Relaxed structures: Fm-3m CaF2(110) on P2/c GdTaO4(001)

4 cells of CaF2(110) on 3 of GdTaO4(001), with [1-10] along [110]; the film is strained by +4.9% and −3.6% in the plane and +0.2% along its normal. The learned potential PET-MAD placed the film on the substrate, for up to three pairs of terminations. DFT then relaxed up to 6 Å on each side of the interface, with the rest of the substrate held and the rest of the film rigid, and the same atoms of each slab alone.

The interface (40 Ca, 80 F, 21 Gd, 84 O and 21 Ta atoms), relaxed in r2SCAN+rVV10:
246
Lattice="5.141 5.4617 0 -10.282 5.4617 0 0 0 50.4" pbc="T T F"
O -4.891 2.74 6.681
O 0.25 2.74 6.681
O -4.891 8.202 6.681
O -6.906 5.14 6.864
O -1.765 5.14 6.864
O 3.376 5.14 6.864
Ta -5.8 3.945 7.728
Ta -0.659 3.945 7.728
Ta -5.8 9.406 7.728
Gd -8.4 6.756 7.78
Gd -3.26 6.756 7.78
Gd 1.882 6.756 7.78
O -4.474 5.08 8.477
O 0.667 5.08 8.477
O -4.474 10.542 8.477
O -1.979 2.975 8.818
O -7.12 8.437 8.818
O -1.979 8.437 8.818
O 0.49 2.45 9.284
O -4.651 7.911 9.284
O 0.49 7.911 9.284
O -7.186 5.871 9.548
O -2.045 5.871 9.548
O 3.096 5.871 9.548
Ta -0.859 1.624 10.372
Gd -3.448 4.163 10.363
Gd 1.693 4.163 10.363
Ta -6 7.085 10.372
Ta -0.859 7.085 10.372
Gd -3.448 9.625 10.363
O 0.291 0.396 11.171
O -4.85 5.858 11.171
O 0.291 5.858 11.171
O -2.212 2.407 11.587
O -7.353 7.868 11.587
O -2.212 7.868 11.587
O -4.971 3.023 11.791
O 0.17 3.023 11.791
O -4.971 8.485 11.791
O -7.5 5.005 12.213
O -2.359 5.005 12.213
O 2.782 5.005 12.213
Ta -6.319 3.785 12.996
Ta -1.178 3.785 12.996
Gd -8.889 6.745 12.996
Gd -3.748 6.745 12.996
Gd 1.393 6.745 12.996
Ta -6.319 9.247 12.996
O -5.137 5.005 13.778
O 0.004 5.005 13.778
O -5.137 10.467 13.778
O -2.512 3.068 14.274
O 2.629 3.068 14.274
O -2.512 8.53 14.274
O -0.153 2.394 14.363
O -5.294 7.856 14.363
O -0.153 7.856 14.363
O -7.81 5.918 14.858
O -2.669 5.918 14.858
O 2.472 5.918 14.858
Ta -1.487 1.676 15.641
Gd -4.058 4.179 15.641
Gd 1.083 4.179 15.641
Ta -6.628 7.138 15.641
Ta -1.487 7.138 15.641
Gd -4.058 9.64 15.641
O -0.306 0.457 16.423
O -5.447 5.918 16.423
O -0.306 5.918 16.423
O -2.821 2.394 16.918
O -7.962 7.856 16.918
O -2.821 7.856 16.918
O -5.604 3.068 17.008
O -0.463 3.068 17.008
O -5.604 8.53 17.008
O -8.119 5.005 17.503
O -2.978 5.005 17.503
O 2.163 5.005 17.503
Gd 0.774 1.283 18.285
Ta -6.938 3.785 18.285
Ta -1.797 3.785 18.285
Ta 3.344 3.785 18.285
Gd -4.367 6.745 18.285
Gd 0.774 6.745 18.285
O -5.756 5.005 19.068
O -0.615 5.005 19.068
O 4.526 5.005 19.068
O -3.135 3.04 19.492
O 2.009 3.036 19.529
O -3.132 8.504 19.509
O -0.754 2.389 19.69
O -5.907 7.869 19.735
O -0.758 7.858 19.692
O -3.266 5.885 20.129
O 1.893 5.87 20.139
O -8.42 5.888 20.166
Ta -2.065 1.615 20.932
Gd -4.662 4.167 20.9
Ta -2.107 7.108 20.907
Gd 0.508 4.151 20.953
Ta -7.272 7.116 20.975
Gd -4.717 9.658 20.963
O -6.154 5.831 21.813
O -0.992 5.85 21.778
O 4.18 5.874 21.833
O -3.428 2.486 22.003
O -3.424 7.972 22.026
O 1.709 2.448 22.137
O -0.967 2.97 22.387
O -0.962 8.45 22.398
O -6.15 8.454 22.483
O -3.643 5.08 22.814
O -8.834 5.097 22.908
O 1.537 5.063 22.874
Ta -2.3 3.907 23.416
Ta -7.432 3.975 23.437
Gd -4.847 6.807 23.579
Gd 0.277 6.77 23.554
Ta 2.78 3.869 23.678
Gd 0.204 1.266 23.891
O -1.135 4.973 24.376
O -6.342 5.108 24.417
O -3.072 2.655 24.511
O 3.804 5.134 24.555
O -3.098 8.231 24.564
O 1.657 2.892 24.774
F -6.039 7.969 25.17
F 0.03 6.943 25.813
F -9.065 5.682 25.971
F -0.658 2.167 26.077
F -4.462 6.369 26.243
Ca -0.335 4.603 26.448
Ca -6.758 6.001 26.435
Ca -4.196 8.768 26.443
Ca -2.932 1.939 26.601
F 1.808 5.178 26.683
F -7.252 3.883 26.849
F -2.45 4.126 26.851
Ca 0.308 1.275 28.051
F -7.684 7.26 28.107
F -5.298 9.805 28.14
Ca -3.563 5.424 28.239
F -1.204 5.9 28.28
F -1.893 1.025 28.444
F -4.057 2.883 28.358
F 0.473 3.562 28.356
Ca 2.709 4.155 28.404
F -5.795 5.191 28.421
F -3.418 7.734 28.39
Ca -1.122 8.191 28.431
F -9.139 5.809 30.081
F -2.742 4.459 30.19
F 1.795 5.145 30.237
Ca -6.845 6.159 30.245
F -6.603 8.553 30.236
Ca -4.315 8.861 30.248
Ca -3.005 2.065 30.277
F -0.764 2.446 30.344
Ca -0.469 4.763 30.251
F -4.611 6.54 30.331
F -0.173 7.169 30.336
F -2.056 9.254 30.252
Ca 0.191 1.383 32.168
F -3.956 3.094 32.167
F 0.484 3.769 32.168
Ca 2.762 4.114 32.168
F -5.943 5.134 32.168
Ca -3.664 5.479 32.168
F -1.385 5.825 32.167
F 3.054 6.5 32.168
F -7.811 7.19 32.167
F -3.372 7.865 32.168
Ca -1.094 8.21 32.168
F -5.241 9.921 32.167
Ca -3.022 2.065 34.091
F -0.743 2.411 34.09
F -2.73 4.452 34.09
Ca -0.451 4.796 34.091
F 1.828 5.142 34.09
F -9.156 5.817 34.09
Ca -6.878 6.162 34.091
F -4.598 6.508 34.09
F -0.159 7.183 34.09
F -6.585 8.548 34.09
Ca -4.307 8.892 34.091
F -2.028 9.238 34.09
Ca 0.191 1.383 36.014
F -3.956 3.094 36.013
F 0.484 3.769 36.013
Ca 2.762 4.114 36.014
F -5.943 5.134 36.013
Ca -3.664 5.479 36.014
F -1.385 5.825 36.013
F 3.054 6.5 36.013
F -7.811 7.19 36.013
F -3.372 7.865 36.013
Ca -1.094 8.21 36.014
F -5.241 9.921 36.013
Ca -3.022 2.065 37.937
F -0.743 2.411 37.936
F -2.73 4.452 37.936
Ca -0.451 4.796 37.937
F 1.828 5.142 37.936
F -9.156 5.817 37.936
Ca -6.878 6.162 37.937
F -4.598 6.508 37.936
F -0.159 7.183 37.936
F -6.585 8.548 37.936
Ca -4.307 8.892 37.937
F -2.028 9.238 37.936
Ca 0.193 1.382 39.832
Ca 2.764 4.113 39.832
Ca -3.663 5.479 39.832
Ca -1.092 8.209 39.832
F -3.952 3.093 39.868
F 0.486 3.764 39.867
F -5.94 5.13 39.867
F -1.381 5.824 39.868
F 3.056 6.495 39.867
F -7.807 7.19 39.868
F -3.37 7.861 39.867
F -5.237 9.921 39.868
F -0.753 2.417 41.756
F -2.716 4.449 41.754
F 1.818 5.147 41.756
F -9.142 5.814 41.754
F -4.608 6.513 41.756
F -0.145 7.179 41.754
F -6.572 8.545 41.754
F -2.038 9.244 41.756
Ca -3.019 2.064 41.873
Ca -0.449 4.795 41.873
Ca -6.875 6.16 41.873
Ca -4.305 8.891 41.873
Ca 0.197 1.382 43.522
Ca 2.768 4.113 43.522
Ca -3.659 5.478 43.522
Ca -1.088 8.209 43.522
F -4.002 3.176 43.723
F 0.542 3.684 43.724
F -5.884 5.049 43.724
F -1.431 5.907 43.723
F 3.113 6.415 43.724
F -7.857 7.273 43.723
F -3.314 7.78 43.724
F -5.287 10.004 43.723

The strained slab of Fm-3m CaF2(110) alone (40 Ca and 80 F atoms), relaxed in r2SCAN+rVV10:
120
Lattice="5.141 5.4617 0 -10.282 5.4617 0 0 0 30.72" pbc="T T F"
F -0.809 2.486 6.708
F -7.235 3.851 6.709
F -2.691 4.358 6.708
F 1.762 5.217 6.709
F -9.117 5.724 6.708
F -4.665 6.582 6.708
F -0.121 7.089 6.708
F -6.547 8.454 6.709
Ca -3.036 2.057 6.895
Ca -0.465 4.787 6.895
Ca -6.892 6.153 6.895
Ca -4.321 8.884 6.895
Ca -3.679 5.47 8.549
Ca -1.109 8.201 8.55
Ca 0.176 1.374 8.55
Ca 2.747 4.105 8.551
F -3.984 3.09 8.663
F 0.481 3.756 8.664
F -5.946 5.122 8.664
F -1.413 5.82 8.663
F 3.051 6.487 8.665
F -7.84 7.185 8.664
F -3.375 7.852 8.664
F -5.269 9.917 8.663
Ca -3.037 2.058 10.588
F -0.759 2.404 10.552
F -2.744 4.441 10.552
Ca -0.467 4.788 10.588
F 1.811 5.135 10.552
F -9.171 5.806 10.552
Ca -6.893 6.153 10.588
F -4.615 6.501 10.552
F -0.174 7.172 10.552
F -6.6 8.537 10.552
Ca -4.323 8.884 10.588
F -2.044 9.231 10.552
Ca 0.175 1.375 12.478
F -3.973 3.086 12.476
F 0.467 3.761 12.477
Ca 2.745 4.106 12.478
F -5.96 5.127 12.477
Ca -3.681 5.471 12.478
F -1.402 5.817 12.476
F 3.037 6.492 12.477
F -7.828 7.183 12.476
F -3.389 7.858 12.477
Ca -1.111 8.202 12.478
F -5.258 9.913 12.476
Ca -3.039 2.058 14.4
F -0.759 2.404 14.399
F -2.746 4.444 14.4
Ca -0.468 4.789 14.4
F 1.811 5.134 14.399
F -9.173 5.809 14.4
Ca -6.894 6.154 14.4
F -4.615 6.5 14.399
F -0.176 7.175 14.4
F -6.602 8.54 14.4
Ca -4.324 8.885 14.4
F -2.045 9.231 14.399
Ca 0.175 1.375 16.323
F -3.973 3.086 16.322
F 0.467 3.761 16.323
Ca 2.745 4.106 16.323
F -5.96 5.127 16.323
Ca -3.681 5.471 16.323
F -1.402 5.817 16.322
F 3.037 6.492 16.323
F -7.828 7.183 16.322
F -3.389 7.858 16.323
Ca -1.111 8.202 16.323
F -5.258 9.913 16.322
Ca -3.039 2.058 18.246
F -0.759 2.404 18.245
F -2.746 4.444 18.246
Ca -0.468 4.789 18.246
F 1.811 5.134 18.245
F -9.173 5.809 18.246
Ca -6.894 6.154 18.246
F -4.615 6.5 18.245
F -0.176 7.175 18.246
F -6.602 8.54 18.246
Ca -4.324 8.885 18.246
F -2.045 9.231 18.245
Ca 0.176 1.375 20.142
Ca 2.747 4.106 20.142
Ca -3.679 5.471 20.142
Ca -1.109 8.202 20.142
F -3.968 3.086 20.177
F 0.469 3.757 20.177
F -5.957 5.122 20.177
F -1.398 5.817 20.177
F 3.04 6.488 20.177
F -7.824 7.182 20.177
F -3.387 7.853 20.177
F -5.254 9.913 20.177
F -0.769 2.409 22.066
F -2.733 4.441 22.063
F 1.801 5.14 22.066
F -9.159 5.806 22.063
F -4.625 6.505 22.066
F -0.162 7.172 22.063
F -6.588 8.537 22.063
F -2.055 9.236 22.066
Ca -3.036 2.057 22.183
Ca -0.466 4.787 22.183
Ca -6.892 6.153 22.183
Ca -4.322 8.884 22.183
Ca 0.18 1.374 23.831
Ca 2.751 4.105 23.831
Ca -3.676 5.471 23.831
Ca -1.105 8.201 23.831
F -4.019 3.169 24.033
F 0.525 3.676 24.034
F -5.901 5.042 24.034
F -1.448 5.9 24.033
F 3.096 6.407 24.034
F -7.874 7.265 24.033
F -3.33 7.773 24.034
F -5.304 9.996 24.033
